Relaxed structures: Fm-3m Rh2P(111) on P-3m1 HfSe2(0001)

1 cell of Rh2P(111) on 1 of HfSe2(0001), with [1-10] along [11-20]; the film is strained by −3.4% and −3.4% in the plane and +5.0% along its normal. The learned potential PET-MAD placed the film on the substrate, for up to three pairs of terminations. DFT then relaxed up to 6 Å on each side of the interface, with the rest of the substrate held and the rest of the film rigid, and the same atoms of each slab alone.

The interface (4 Hf, 4 P, 8 Rh and 8 Se atoms), relaxed in r2SCAN+rVV10:
24
Lattice="3.7548 0 0 -1.8774 3.2517 0 0 0 50.4" pbc="T T F"
Se 1.875 1.083 7.324
Hf 1.873 3.245 8.878
Se -0.002 2.17 10.429
Se 1.877 1.084 13.535
Hf 0 0 15.09
Se 0 2.168 16.645
Se 1.877 1.084 19.725
Hf 0 0 21.28
Se 0 2.168 22.835
Se 1.889 1.092 25.861
Hf 0.005 0.012 27.391
Se 0.005 2.18 28.979
Rh 0.012 2.19 31.494
P 1.89 1.106 32.333
Rh 0.011 0.023 33.191
Rh 1.886 1.108 34.836
P 0.009 0.024 35.674
Rh 0.011 2.191 36.519
Rh 0.012 0.022 38.168
P 0.013 2.191 39.003
Rh 1.891 1.105 39.845
Rh 0.016 2.189 41.463
P 1.893 1.105 42.316
Rh 0.017 0.02 43.128

The strained slab of Fm-3m Rh2P(111) alone (4 P and 8 Rh atoms), relaxed in r2SCAN+rVV10:
12
Lattice="3.7548 0 0 -1.8774 3.2517 0 0 0 25.6" pbc="T T F"
Rh 0.011 2.191 6.991
P 1.888 1.107 7.806
Rh 0.01 0.024 8.644
Rh 1.89 1.107 10.288
P 0.012 0.023 11.13
Rh 0.014 2.19 11.971
Rh 0.015 0.022 13.616
P 0.016 2.191 14.452
Rh 1.893 1.106 15.294
Rh 0.018 2.19 16.912
P 1.896 1.106 17.765
Rh 0.019 0.021 18.577
